Relaxed structures: Cc Ga2Se3(010) on Fd-3m Si(111)

3 cells of Ga2Se3(010) on 10 of Si(111), with [100] along [1-21]; the film is strained by +1.7% and −0.7% in the plane and −0.1% along its normal. The learned potential PET-MAD placed the film on the substrate, for up to three pairs of terminations. DFT then relaxed up to 6 Å on each side of the interface, with the rest of the substrate held and the rest of the film rigid, and the same atoms of each slab alone.

The interface (48 Ga, 10 H, 72 Se and 160 Si atoms), relaxed in r2SCAN+rVV10:
290
Lattice="0 6.6516 0 -19.2015 0 0 0 0 61.44" pbc="T T F"
H -19.19 0.006 6.806
H -15.35 0.006 6.806
H -11.509 0.006 6.806
H -7.669 0.006 6.806
H -3.829 0.006 6.806
H -17.27 3.332 6.806
H -13.429 3.332 6.806
H -9.589 3.332 6.806
H -5.749 3.332 6.806
H -1.909 3.332 6.806
Si -19.193 0.004 8.3
Si -15.352 0.004 8.3
Si -11.512 0.004 8.3
Si -7.672 0.004 8.3
Si -3.832 0.004 8.3
Si -17.273 3.33 8.3
Si -13.432 3.33 8.3
Si -9.592 3.33 8.3
Si -5.752 3.33 8.3
Si -1.911 3.33 8.3
Si -17.274 1.111 9.056
Si -13.433 1.111 9.056
Si -9.593 1.111 9.056
Si -5.753 1.111 9.056
Si -1.913 1.111 9.056
Si -19.194 4.437 9.056
Si -15.354 4.437 9.056
Si -11.513 4.437 9.056
Si -7.673 4.437 9.056
Si -3.833 4.437 9.056
Si -17.272 1.112 11.405
Si -13.432 1.112 11.405
Si -9.591 1.112 11.405
Si -5.751 1.112 11.405
Si -1.911 1.112 11.405
Si -19.192 4.438 11.405
Si -15.352 4.438 11.405
Si -11.512 4.438 11.405
Si -7.671 4.438 11.405
Si -3.831 4.438 11.405
Si -19.192 2.22 12.184
Si -15.352 2.22 12.184
Si -11.511 2.22 12.184
Si -7.671 2.22 12.184
Si -3.831 2.22 12.184
Si -17.272 5.546 12.184
Si -13.431 5.546 12.184
Si -9.591 5.546 12.184
Si -5.751 5.546 12.184
Si -1.911 5.546 12.184
Si -15.361 2.217 14.531
Si -11.521 2.217 14.531
Si -7.681 2.217 14.531
Si -3.84 2.217 14.531
Si 0 2.217 14.531
Si -17.281 5.543 14.531
Si -13.441 5.543 14.531
Si -9.601 5.543 14.531
Si -5.76 5.543 14.531
Si -1.92 5.543 14.531
Si -15.361 0 15.315
Si -11.521 0 15.315
Si -7.681 0 15.315
Si -3.84 0 15.315
Si 0 0 15.315
Si -17.281 3.326 15.315
Si -13.441 3.326 15.315
Si -9.601 3.326 15.315
Si -5.76 3.326 15.315
Si -1.92 3.326 15.315
Si -15.361 0 17.666
Si -11.521 0 17.666
Si -7.681 0 17.666
Si -3.84 0 17.666
Si 0 0 17.666
Si -17.281 3.326 17.666
Si -13.441 3.326 17.666
Si -9.601 3.326 17.666
Si -5.76 3.326 17.666
Si -1.92 3.326 17.666
Si -17.281 1.109 18.45
Si -13.441 1.109 18.45
Si -9.601 1.109 18.45
Si -5.76 1.109 18.45
Si -1.92 1.109 18.45
Si -15.361 4.434 18.45
Si -11.521 4.434 18.45
Si -7.681 4.434 18.45
Si -3.84 4.434 18.45
Si 0 4.434 18.45
Si -17.281 1.109 20.802
Si -13.441 1.109 20.802
Si -9.601 1.109 20.802
Si -5.76 1.109 20.802
Si -1.92 1.109 20.802
Si -15.361 4.434 20.802
Si -11.521 4.434 20.802
Si -7.681 4.434 20.802
Si -3.84 4.434 20.802
Si 0 4.434 20.802
Si -15.361 2.217 21.586
Si -11.521 2.217 21.586
Si -7.681 2.217 21.586
Si -3.84 2.217 21.586
Si 0 2.217 21.586
Si -17.281 5.543 21.586
Si -13.441 5.543 21.586
Si -9.601 5.543 21.586
Si -5.76 5.543 21.586
Si -1.92 5.543 21.586
Si -15.361 2.217 23.938
Si -11.521 2.217 23.938
Si -7.681 2.217 23.938
Si -3.84 2.217 23.938
Si 0 2.217 23.938
Si -17.281 5.543 23.938
Si -13.441 5.543 23.938
Si -9.601 5.543 23.938
Si -5.76 5.543 23.938
Si -1.92 5.543 23.938
Si -15.361 0 24.722
Si -11.521 0 24.722
Si -7.681 0 24.722
Si -3.84 0 24.722
Si 0 0 24.722
Si -17.281 3.326 24.722
Si -13.441 3.326 24.722
Si -9.601 3.326 24.722
Si -5.76 3.326 24.722
Si -1.92 3.326 24.722
Si -11.536 0.021 27.048
Si -17.257 3.316 27.043
Si -15.369 6.632 27.024
Si -3.813 0.021 27.101
Si -13.425 3.334 27.054
Si -5.794 3.345 27.105
Si -1.901 3.274 27.1
Si -9.613 3.371 27.108
Si -7.669 6.636 27.085
Si -0.004 6.63 27.101
Si -17.27 1.104 27.789
Si -13.477 1.106 27.781
Si -9.593 1.124 27.782
Si -15.341 4.427 27.813
Si -3.826 4.433 27.796
Si -5.757 1.114 27.867
Si -19.177 4.388 27.853
Si -11.547 4.494 27.898
Si -1.891 1.071 28.023
Si -7.701 4.452 28.011
Si -17.059 1.12 30.095
Si -9.645 1.133 30.095
Si -13.581 1.213 30.088
Si -15.342 4.3 30.136
Si -3.83 4.412 30.122
Si -5.787 1.172 30.231
Si -19.116 4.343 30.217
Si -11.605 4.553 30.28
Si -1.849 1.074 30.506
Si -7.758 4.524 30.474
Si -11.603 2.261 30.717
Si -17.201 5.533 30.78
Si -13.602 5.671 30.935
Si -18.945 2.1 31.044
Si -7.764 2.208 31.028
Si -1.867 5.368 31.016
Si -5.687 5.599 30.98
Si -3.879 2.247 31.054
Si -9.744 5.683 31.178
Si -15.324 2.234 31.265
Se -11.807 1.974 32.931
Se -1.682 4.069 33.055
Ga -16.825 5.966 33.065
Se -7.873 1.309 33.2
Ga -4.05 3.288 33.221
Se -14.322 5.602 33.235
Ga -10.249 0.223 33.279
Se -5.308 5.418 33.323
Se -18.238 1.474 33.367
Ga -10.925 4.24 34.772
Se -1.832 0.466 35.023
Se -14.508 2.527 35.03
Ga -16.939 2.636 35.11
Se -8.23 4.732 35.084
Ga -13.485 0.23 35.209
Ga -4.244 0.158 35.189
Ga -7.352 2.534 35.239
Ga -0.851 4.88 35.204
Se -17.61 4.985 35.216
Se -4.853 2.475 35.347
Se -11.096 0.185 35.572
Se -17.815 1.362 37.048
Se -1.875 3.826 37.03
Se -14.691 5.916 37.001
Ga -7.486 5.916 37.028
Se -8.207 1.48 37.136
Ga -1.064 1.631 37.093
Ga -13.784 3.761 37.093
Se -4.992 5.628 37.144
Se -11.414 3.397 37.239
Se -1.798 0.169 38.957
Se -11.525 0.371 38.983
Ga -4.259 0.42 39.025
Se -14.599 2.386 38.957
Ga -17.06 2.638 39.025
Se -5.125 2.588 38.983
Se -8.198 4.604 38.957
Se -17.926 4.805 38.983
Ga -10.659 4.855 39.025
Se -8.195 1.459 40.847
Se -1.795 3.676 40.847
Se -14.596 5.893 40.847
Ga -10.651 1.337 40.929
Ga -4.251 3.554 40.929
Ga -17.052 5.771 40.929
Ga -1.05 1.336 40.976
Ga -13.851 3.553 40.976
Ga -7.45 5.77 40.976
Se -17.793 1.461 41.059
Se -11.392 3.678 41.059
Se -4.992 5.895 41.059
Se -11.399 0.17 42.949
Ga -13.861 0.42 42.88
Se -1.92 0.371 42.925
Se -4.999 2.387 42.949
Se -14.721 2.588 42.925
Ga -7.46 2.637 42.88
Se -17.8 4.604 42.949
Se -8.321 4.806 42.925
Ga -1.06 4.854 42.88
Se -8.198 1.278 44.787
Se -17.926 1.48 44.812
Se -1.798 3.495 44.787
Se -11.525 3.697 44.812
Se -14.599 5.712 44.787
Se -5.125 5.914 44.812
Ga -10.659 1.529 44.854
Ga -4.259 3.746 44.854
Ga -17.06 5.963 44.854
Se -1.795 0.35 46.676
Se -14.596 2.567 46.676
Se -8.195 4.784 46.676
Ga -13.851 0.227 46.806
Ga -4.251 0.228 46.759
Ga -17.052 2.445 46.759
Ga -7.45 2.445 46.806
Ga -10.651 4.662 46.759
Ga -1.05 4.662 46.806
Se -11.392 0.352 46.888
Se -4.992 2.569 46.888
Se -17.793 4.786 46.888
Ga -1.06 1.528 48.709
Ga -13.861 3.745 48.709
Ga -7.46 5.963 48.709
Se -17.8 1.278 48.778
Se -8.321 1.48 48.755
Se -11.399 3.495 48.778
Se -1.92 3.697 48.755
Se -4.999 5.713 48.778
Se -14.721 5.914 48.755
Se -1.801 0.168 50.61
Se -11.5 0.374 50.639
Se -14.602 2.385 50.61
Se -5.1 2.591 50.639
Se -8.201 4.602 50.61
Se -17.901 4.808 50.639
Ga -4.272 0.413 50.704
Ga -17.073 2.63 50.704
Ga -10.673 4.847 50.704
Se -8.2 1.423 52.45
Se -1.8 3.64 52.45
Se -14.601 5.857 52.45
Ga -1.011 1.345 52.611
Ga -13.812 3.562 52.611
Ga -7.412 5.779 52.611
Ga -10.669 1.266 52.651
Se -17.775 1.428 52.728
Ga -4.269 3.483 52.651
Se -11.374 3.645 52.728
Ga -17.07 5.7 52.651
Se -4.974 5.862 52.728
Ga -13.529 0.6 54.089
Ga -7.128 2.817 54.089
Ga -0.728 5.034 54.089
Se -1.914 0.317 54.542
Se -14.715 2.534 54.542
Se -8.315 4.751 54.542
Se -11.331 0.253 54.703
Se -4.93 2.47 54.703
Se -17.731 4.687 54.703

The strained slab of Cc Ga2Se3(010) alone (48 Ga and 72 Se atoms), relaxed in r2SCAN+rVV10:
120
Lattice="0 6.6516 0 -19.2015 0 0 0 0 35.84" pbc="T T F"
Se -8.174 1.188 7.086
Se -1.775 3.405 7.087
Se -14.575 5.62 7.085
Se -17.964 1.249 7.244
Se -11.562 3.468 7.242
Se -5.163 5.685 7.243
Ga -10.371 1.535 7.697
Ga -3.973 3.752 7.697
Ga -16.772 5.967 7.698
Se -1.819 0.149 9.062
Ga -7.515 2.202 9.139
Se -14.619 2.365 9.061
Ga -1.115 4.419 9.141
Se -8.219 4.583 9.059
Ga -13.916 6.633 9.14
Ga -4.257 0.065 9.173
Ga -17.058 2.283 9.172
Ga -10.658 4.501 9.172
Se -11.449 0.143 9.335
Se -5.048 2.359 9.337
Se -17.85 4.577 9.337
Ga -1.119 1.35 11.087
Ga -13.919 3.566 11.085
Ga -7.519 5.783 11.085
Se -17.849 1.106 11.173
Se -8.344 1.31 11.153
Se -11.448 3.323 11.174
Se -1.947 3.527 11.154
Se -5.048 5.54 11.175
Se -14.749 5.743 11.154
Se -11.574 0.199 13.035
Se -14.648 2.214 13.009
Se -5.173 2.416 13.035
Se -8.247 4.431 13.009
Se -17.974 4.633 13.035
Se -1.847 6.648 13.009
Ga -4.308 0.248 13.077
Ga -17.108 2.465 13.077
Ga -10.708 4.683 13.077
Se -8.244 1.286 14.899
Se -1.844 3.503 14.899
Se -14.645 5.721 14.899
Ga -10.7 1.164 14.982
Ga -1.098 1.164 15.029
Ga -13.899 3.381 15.029
Ga -4.3 3.381 14.982
Ga -17.101 5.599 14.982
Ga -7.499 5.598 15.029
Se -17.842 1.288 15.111
Se -11.441 3.505 15.111
Se -5.041 5.723 15.111
Ga -13.91 0.247 16.932
Ga -7.509 2.465 16.932
Ga -1.109 4.682 16.932
Se -1.969 0.199 16.977
Se -5.048 2.214 17.001
Se -14.77 2.416 16.977
Se -17.849 4.432 17.001
Se -8.37 4.633 16.977
Se -11.448 6.649 17.001
Se -8.247 1.105 18.839
Se -1.847 3.323 18.839
Se -14.648 5.54 18.839
Se -17.974 1.307 18.865
Ga -10.708 1.357 18.906
Se -11.574 3.524 18.865
Ga -4.308 3.574 18.906
Se -5.173 5.742 18.865
Ga -17.108 5.791 18.906
Se -1.844 0.178 20.729
Se -14.645 2.395 20.729
Se -8.244 4.612 20.729
Ga -4.3 0.056 20.811
Ga -17.101 2.273 20.811
Ga -10.7 4.49 20.811
Ga -13.899 0.055 20.858
Se -11.441 0.18 20.941
Ga -7.499 2.272 20.858
Se -5.041 2.397 20.941
Ga -1.098 4.489 20.858
Se -17.842 4.614 20.941
Se -17.849 1.106 22.831
Se -8.37 1.308 22.807
Ga -1.109 1.356 22.762
Se -11.448 3.323 22.831
Se -1.969 3.525 22.807
Ga -13.91 3.573 22.762
Se -5.048 5.54 22.831
Se -14.77 5.742 22.807
Ga -7.509 5.79 22.762
Se -11.549 0.202 24.691
Se -14.651 2.212 24.662
Se -5.149 2.419 24.691
Se -8.25 4.43 24.662
Se -17.95 4.636 24.691
Se -1.85 6.647 24.662
Ga -4.321 0.24 24.756
Ga -17.122 2.458 24.756
Ga -10.722 4.675 24.756
Se -8.249 1.25 26.503
Se -1.848 3.467 26.503
Se -14.649 5.685 26.503
Ga -10.718 1.093 26.703
Ga -1.06 1.172 26.664
Ga -4.317 3.311 26.703
Ga -13.861 3.39 26.664
Ga -17.119 5.528 26.703
Ga -7.46 5.607 26.664
Se -17.823 1.256 26.781
Se -11.423 3.473 26.781
Se -5.022 5.69 26.781
Ga -13.577 0.427 28.142
Ga -7.177 2.644 28.142
Ga -0.776 4.862 28.142
Se -1.963 0.144 28.595
Se -14.764 2.362 28.595
Se -8.364 4.579 28.595
Se -11.38 0.081 28.755
Se -4.979 2.298 28.755
Se -17.78 4.515 28.755
